Relaxed surfaces of MgMoO4 (P2/c)

Miller indices refer to the conventional cell with roughly a = 4.7 Å, b = 5.7 Å, c = 4.9 Å, beta = 90.1°. A slab's termination, or an adsorbate's site, needn't be the most stable one. Unless it was free, the lattice is the bulk crystal's, which may come from another functional.

A (110) slab (12 Mg, 12 Mo and 48 O atoms), relaxed in r2SCAN:
72
Lattice="4.8844 0 0 -0.0052 14.7633 0 0 0 24.6511" pbc="T T F"
O 1.326 0.561 6.328
O 1.712 6.039 6.932
O 0.837 8.96 6.932
O 1.748 12.549 6.995
Mg 1.256 10.806 7.617
Mo 1.192 14.16 7.555
Mo 0.966 7.412 7.776
Mg 1.767 4.38 7.975
O 4.377 13.929 7.964
O 2.995 2.857 8.081
O 4.265 6.805 8.172
O 2.973 10.074 8.29
O 1.977 0.013 9.107
O 0.298 3.915 9.21
O 1.834 7.624 9.324
O 0.293 11.16 9.368
Mo 3.699 2.784 9.681
O 2.594 4.901 9.828
Mg 3.633 13.906 9.788
O 4.464 1.225 9.89
Mo 3.63 10.259 9.884
Mg 3.535 6.733 10.023
O 4.344 8.645 10.242
O 2.74 12.12 10.153
O 2.187 2.57 10.734
Mg 1.268 0.681 10.939
O 0.456 13.425 10.908
O 0.405 6.109 10.975
O 2.106 9.966 11.013
Mo 1.184 4.526 11.069
Mg 1.169 8.227 11.242
Mo 1.208 11.856 11.286
O 4.581 3.514 11.521
O 2.922 14.531 11.728
O 4.594 10.904 11.805
O 2.839 7.214 11.982
O 2.052 4.569 12.624
O 0.297 0.878 12.802
O 1.964 12.014 12.878
O 0.31 8.269 13.086
Mo 3.677 14.69 13.321
Mg 3.722 3.556 13.365
Mo 3.707 7.257 13.538
O 2.785 1.817 13.594
O 4.486 5.673 13.632
Mg 3.623 11.102 13.668
O 4.429 13.121 13.699
O 2.704 9.213 13.873
O 0.547 3.138 14.365
O 2.146 14.426 14.454
Mg 1.356 5.049 14.583
Mo 1.261 1.524 14.723
O 0.427 10.557 14.717
O 2.297 6.882 14.778
Mg 1.253 12.639 14.819
Mo 1.192 8.998 14.926
O 4.597 0.622 15.239
O 3.057 4.158 15.283
O 4.593 7.867 15.397
O 2.914 11.769 15.5
O 1.918 1.708 16.317
O 0.626 4.978 16.435
O 1.896 8.926 16.526
Mg 3.124 7.403 16.632
O 0.509 12.616 16.643
Mo 3.925 4.37 16.83
Mg 3.635 0.976 16.99
Mo 3.694 12.386 17.052
O 3.138 13.997 17.612
O 4.054 2.823 17.675
O 3.179 5.744 17.675
O 3.564 11.221 18.279
